Relaxed structures from a DFT study of GaCl3 adsorbed on amorphous SiO2 with 4.1 OH per nm²

They can include metastable forms and reference structures, such as a clean host or a free molecule. Learned potentials proposed many of the starting structures, and made any amorphous part.

A slab (Cl3GaH12O60Si29), relaxed in r2SCAN+rVV10 with the first 34 atoms held:
105
Lattice="12.0481 0 0 -0.1842 12.0409 0 0 0 32" pbc="T T F"
H 6.495 8.504 5
H 1.397 2.37 5.221
H 5.891 4.253 5.189
H 11.44 11.547 5.236
O 0.269 11.591 5.618
O 0.771 2.226 5.933
O 8.161 3.645 6.092
H 10.633 4.226 6.212
Si 6.606 3.958 6.436
Si 6.571 8.685 6.449
Si 0.771 0.764 6.654
O 7.192 10.182 6.744
H 2.94 4.14 6.884
Si 9.444 3.98 7.027
O 5.941 2.668 7.147
O 7.549 7.546 7.092
O 5.076 8.57 7.086
O 2.237 0.405 7.21
O 6.488 5.182 7.481
O 9.145 0.083 7.704
O 11.695 0.874 7.784
O 9.067 5.368 7.81
O 3.884 10.753 7.875
O 9.703 2.679 7.951
Si 7.654 6.183 7.968
Si 7.948 10.878 8
Si 3.326 0.06 8.346
Si 10.2 1.178 8.301
Si 4.285 9.267 8.312
O 8.806 9.659 8.647
O 2.967 8.441 8.835
O 6.863 11.426 9.101
O 5.329 9.28 9.562
O 2.308 11.819 9.685
Si 3.011 4.297 8.331
O 3.007 5.893 8.463
O 4.472 1.165 8.661
Si 5.362 2.518 8.665
O 4.383 3.75 8.987
O 1.807 3.592 9.158
O 7.314 6.42 9.533
Si 2.849 7.022 9.576
O 6.532 2.636 9.799
O 10.341 1.085 9.902
Si 9.202 9.47 10.214
O 1.409 6.79 10.288
O 11.733 3.263 10.549
O 10.694 9.978 10.492
O 4.135 7.031 10.579
Si 1.3 3.308 10.674
O 8.995 7.957 10.714
Si 7.107 11.483 10.707
O 9.055 3.175 10.77
Si 10.461 2.347 10.921
Si 4.958 8.405 10.914
Si 7.617 2.445 10.987
Si 7.648 7.084 10.96
Si 2.013 0.281 11.142
O 7.938 0.867 11.053
O 8.194 10.37 11.099
O 1.955 1.914 11.219
O 0.337 11.779 11.361
O 6.405 7.999 11.494
O 1.685 4.572 11.648
O 5.872 11.299 11.735
Si 1.174 6.121 11.754
Si 11.438 10.563 11.801
O 3.968 9.259 11.855
O 7.925 6.03 12.152
O 11.705 6.154 12.346
O 0.247 9.307 12.35
O 2.767 11.623 12.268
O 10.727 1.809 12.408
O 7.149 2.792 12.509
O 1.962 7.165 12.732
O 10.378 11.21 12.864
Si 3.368 10.28 12.962
Si 1.178 8.457 13.374
Si 5.954 11.267 13.388
Si 10.34 0.67 13.49
Si 8.244 6.429 13.704
O 9.695 7.166 13.725
H 8.039 10.465 13.672
O 8.772 0.956 13.813
Si 7.408 1.823 13.796
Si 11.201 6.619 13.839
O 6.23 0.747 13.915
O 2.287 9.498 13.889
O 7.124 10.262 13.897
O 4.57 10.687 13.944
H 7.024 8.272 14.198
O 7.11 7.325 14.385
O 0.143 7.774 14.429
O 8.4 5.038 14.566
O 11.247 0.742 14.807
O 11.148 5.325 14.825
H 7.649 3.783 14.884
H 9.29 4.913 14.95
O 7.358 2.826 15.103
H 10.999 1.363 15.507
H 11.756 5.218 15.559
Cl 10.02 2.964 16.826
Cl 7.638 0.267 17.041
Ga 7.914 2.376 16.964
Cl 6.754 3.692 18.15

A slab (Cl3GaH12O60Si29), relaxed in r2SCAN+rVV10 with the first 34 atoms held:
105
Lattice="12.0481 0 0 -0.1842 12.0409 0 0 0 32" pbc="T T F"
H 6.495 8.504 5
H 1.397 2.37 5.221
H 5.891 4.253 5.189
H 11.44 11.547 5.236
O 0.269 11.591 5.618
O 0.771 2.226 5.933
O 8.161 3.645 6.092
H 10.633 4.226 6.212
Si 6.606 3.958 6.436
Si 6.571 8.685 6.449
Si 0.771 0.764 6.654
O 7.192 10.182 6.744
H 2.94 4.14 6.884
Si 9.444 3.98 7.027
O 5.941 2.668 7.147
O 7.549 7.546 7.092
O 5.076 8.57 7.086
O 2.237 0.405 7.21
O 6.488 5.182 7.481
O 9.145 0.083 7.704
O 11.695 0.874 7.784
O 9.067 5.368 7.81
O 3.884 10.753 7.875
O 9.703 2.679 7.951
Si 7.654 6.183 7.968
Si 7.948 10.878 8
Si 3.326 0.06 8.346
Si 10.2 1.178 8.301
Si 4.285 9.267 8.312
O 8.806 9.659 8.647
O 2.967 8.441 8.835
O 6.863 11.426 9.101
O 5.329 9.28 9.562
O 2.308 11.819 9.685
Si 3.011 4.297 8.331
O 3.006 5.892 8.463
O 4.472 1.165 8.661
Si 5.362 2.518 8.665
O 4.383 3.75 8.986
O 1.807 3.591 9.158
O 7.314 6.42 9.533
Si 2.849 7.022 9.576
O 6.532 2.635 9.799
O 10.341 1.084 9.902
Si 9.202 9.47 10.213
O 1.409 6.791 10.288
O 11.733 3.262 10.55
O 10.694 9.979 10.491
O 4.135 7.031 10.578
Si 1.3 3.308 10.674
O 8.995 7.957 10.714
Si 7.107 11.483 10.707
O 9.055 3.175 10.77
Si 10.461 2.346 10.921
Si 4.959 8.404 10.914
Si 7.617 2.445 10.987
Si 7.648 7.083 10.96
Si 2.013 0.281 11.143
O 7.939 0.867 11.053
O 8.194 10.369 11.099
O 1.955 1.914 11.22
O 0.338 11.778 11.363
O 6.406 7.999 11.494
O 1.685 4.572 11.648
O 5.872 11.299 11.735
Si 1.174 6.121 11.754
Si 11.437 10.563 11.802
O 3.968 9.258 11.855
O 7.925 6.03 12.152
O 11.705 6.153 12.346
O 2.768 11.623 12.267
O 10.726 1.808 12.408
O 0.244 9.306 12.351
O 7.148 2.792 12.509
O 1.962 7.165 12.732
O 10.375 11.21 12.863
Si 3.369 10.279 12.962
Si 1.177 8.456 13.374
Si 5.954 11.266 13.387
Si 10.338 0.669 13.491
Si 8.244 6.428 13.705
O 9.694 7.166 13.726
H 8.039 10.46 13.658
O 8.771 0.958 13.816
Si 7.406 1.823 13.797
Si 11.201 6.618 13.839
O 6.229 0.746 13.913
O 2.287 9.499 13.889
O 7.126 10.262 13.895
O 4.571 10.685 13.944
H 7.025 8.272 14.199
O 7.11 7.325 14.385
O 0.144 7.772 14.429
O 8.399 5.037 14.566
O 11.247 0.74 14.807
O 11.144 5.324 14.826
H 7.646 3.784 14.884
H 9.288 4.912 14.951
O 7.353 2.827 15.102
H 10.995 1.357 15.509
H 11.761 5.207 15.549
Cl 10.015 2.957 16.827
Cl 7.623 0.267 17.043
Ga 7.907 2.374 16.963
Cl 6.748 3.694 18.148

A slab (Cl3GaH12O60Si29), relaxed in r2SCAN+rVV10 with the first 34 atoms held:
105
Lattice="12.0481 0 0 -0.1842 12.0409 0 0 0 32" pbc="T T F"
H 6.495 8.504 5
H 1.397 2.37 5.221
H 5.891 4.253 5.189
H 11.44 11.547 5.236
O 0.269 11.591 5.618
O 0.771 2.226 5.933
O 8.161 3.645 6.092
H 10.633 4.226 6.212
Si 6.606 3.958 6.436
Si 6.571 8.685 6.449
Si 0.771 0.764 6.654
O 7.192 10.182 6.744
H 2.94 4.14 6.884
Si 9.444 3.98 7.027
O 5.941 2.668 7.147
O 7.549 7.546 7.092
O 5.076 8.57 7.086
O 2.237 0.405 7.21
O 6.488 5.182 7.481
O 9.145 0.083 7.704
O 11.695 0.874 7.784
O 9.067 5.368 7.81
O 3.884 10.753 7.875
O 9.703 2.679 7.951
Si 7.654 6.183 7.968
Si 7.948 10.878 8
Si 3.326 0.06 8.346
Si 10.2 1.178 8.301
Si 4.285 9.267 8.312
O 8.806 9.659 8.647
O 2.967 8.441 8.835
O 6.863 11.426 9.101
O 5.329 9.28 9.562
O 2.308 11.819 9.685
Si 3.011 4.297 8.33
O 3.018 5.894 8.463
O 4.472 1.161 8.659
Si 5.359 2.516 8.661
O 4.379 3.745 8.987
O 1.801 3.6 9.155
O 7.306 6.465 9.516
Si 2.855 7.022 9.575
O 6.535 2.622 9.778
O 10.351 1.097 9.902
Si 9.183 9.474 10.222
O 1.412 6.795 10.281
O 10.662 10.013 10.494
O 11.733 3.282 10.556
O 4.135 7.036 10.585
O 9.045 3.18 10.729
Si 1.3 3.319 10.674
Si 7.105 11.514 10.697
O 8.998 7.968 10.75
Si 10.453 2.37 10.919
Si 4.98 8.394 10.922
O 7.953 0.88 11.047
Si 7.609 2.461 10.982
Si 7.668 7.059 10.966
Si 1.998 0.289 11.134
O 8.145 10.355 11.118
O 1.958 1.922 11.213
O 0.316 11.809 11.36
O 6.414 7.95 11.528
O 1.703 4.583 11.642
Si 1.177 6.127 11.745
O 5.849 11.349 11.71
Si 11.396 10.612 11.805
O 4.013 9.258 11.886
O 7.987 5.897 12.02
O 11.71 6.151 12.333
O 2.75 11.611 12.252
O 10.727 1.825 12.403
O 0.211 9.363 12.365
O 7.089 2.836 12.464
O 1.935 7.197 12.726
O 10.3 11.254 12.832
Si 3.359 10.28 12.96
H 7.881 10.336 13.243
Si 5.868 11.436 13.343
Si 1.137 8.483 13.364
Si 10.253 0.717 13.471
O 9.364 4.186 13.458
Si 8.607 5.62 13.487
O 8.695 1.016 13.793
Si 7.369 1.977 13.843
O 6.164 0.879 13.881
Si 11.278 6.52 13.878
O 9.687 6.793 13.852
O 2.274 9.502 13.884
O 7.141 10.465 13.863
O 4.547 10.762 13.939
H 10.035 4.045 14.139
O 0.09 7.805 14.411
O 7.443 5.55 14.612
O 11.178 0.902 14.781
O 11.593 5.229 14.821
H 7.101 6.364 15.017
H 7.251 3.837 15.095
O 7.287 2.868 15.159
H 11.039 0.288 15.507
H 0.058 5.343 15.622
Cl 9.634 9.72 15.726
Ga 7.506 9.96 15.778
Cl 6.321 8.163 15.966
Cl 6.754 11.618 16.865
